Relaxed structures: Cr(110) on Ta-ended TaN(10−12) (tungsten carbide structure)

The metal film is strained to fit the substrate, and the learned potential PET-MAD placed it. DFT then relaxed the substrate's upper half and the film's two nearest planes, with the rest of the film rigid.

The substrate's slab alone (21 N and 21 Ta atoms), relaxed in r2SCAN+rVV10:
42
Lattice="-5.2145 2.6183 0 -3.9441 -7.8549 0 0 0 27.0796" pbc="T T F"
N -3.777 -6.3 5.5
N -2.462 -3.681 5.5
N -1.148 -1.063 5.5
Ta -3.981 -4.558 6.269
Ta -2.666 -1.94 6.269
Ta -1.351 0.679 6.269
N -5.852 -3.619 6.782
N -4.537 -1 6.782
N -3.222 1.618 6.782
Ta -7.77 -4.294 7.394
Ta -6.456 -1.676 7.394
Ta -5.141 0.942 7.394
N -4.557 -5.907 8.01
N -3.243 -3.289 8.01
N -1.928 -0.671 8.01
Ta -5.182 -3.955 8.775
Ta -3.867 -1.337 8.775
Ta -2.553 1.282 8.775
N -7.12 -2.982 9.154
N -5.805 -0.363 9.154
N -4.491 2.255 9.154
Ta -3.849 -6.263 9.999
Ta -2.535 -3.645 9.999
Ta -1.22 -1.027 9.999
N -5.792 -5.287 10.458
N -4.478 -2.669 10.458
N -3.163 -0.051 10.458
Ta -6.427 -3.329 11.258
Ta -5.113 -0.711 11.258
Ta -3.798 1.907 11.258
N -3.158 -4.972 11.679
N -1.843 -2.353 11.679
N -0.528 0.265 11.679
Ta -5.118 -5.626 12.566
Ta -3.804 -3.008 12.566
Ta -2.489 -0.389 12.566
N -7.085 -4.638 12.856
N -5.771 -2.02 12.856
N -4.456 0.599 12.856
Ta -7.734 -2.675 13.657
Ta -6.42 -0.057 13.657
Ta -5.105 2.561 13.657

The strained film alone (32 Cr atoms), relaxed in r2SCAN+rVV10:
32
Lattice="-5.2145 2.6183 0 -3.9441 -7.8549 0 0 0 27.0796" pbc="T T F"
Cr -5.233 -6.349 15.938
Cr -7.841 -5.04 15.938
Cr -2.944 -5.04 15.938
Cr -5.551 -3.731 15.938
Cr -3.261 -2.422 15.938
Cr -5.869 -1.113 15.938
Cr -0.972 -1.113 15.938
Cr -3.579 0.197 15.938
Cr -3.93 -7.004 17.997
Cr -6.537 -5.695 17.997
Cr -4.247 -4.386 17.997
Cr -6.855 -3.076 17.997
Cr -1.958 -3.076 17.997
Cr -4.565 -1.767 17.997
Cr -2.275 -0.458 17.997
Cr -4.883 0.851 17.997
Cr -5.234 -6.349 20.063
Cr -7.841 -5.04 20.063
Cr -2.944 -5.04 20.063
Cr -5.551 -3.731 20.063
Cr -3.261 -2.422 20.063
Cr -5.869 -1.113 20.063
Cr -0.972 -1.113 20.063
Cr -3.579 0.196 20.063
Cr -3.93 -7.004 22.145
Cr -6.537 -5.695 22.145
Cr -4.247 -4.386 22.145
Cr -6.855 -3.077 22.145
Cr -1.958 -3.077 22.145
Cr -4.565 -1.767 22.145
Cr -2.275 -0.458 22.145
Cr -4.883 0.851 22.145
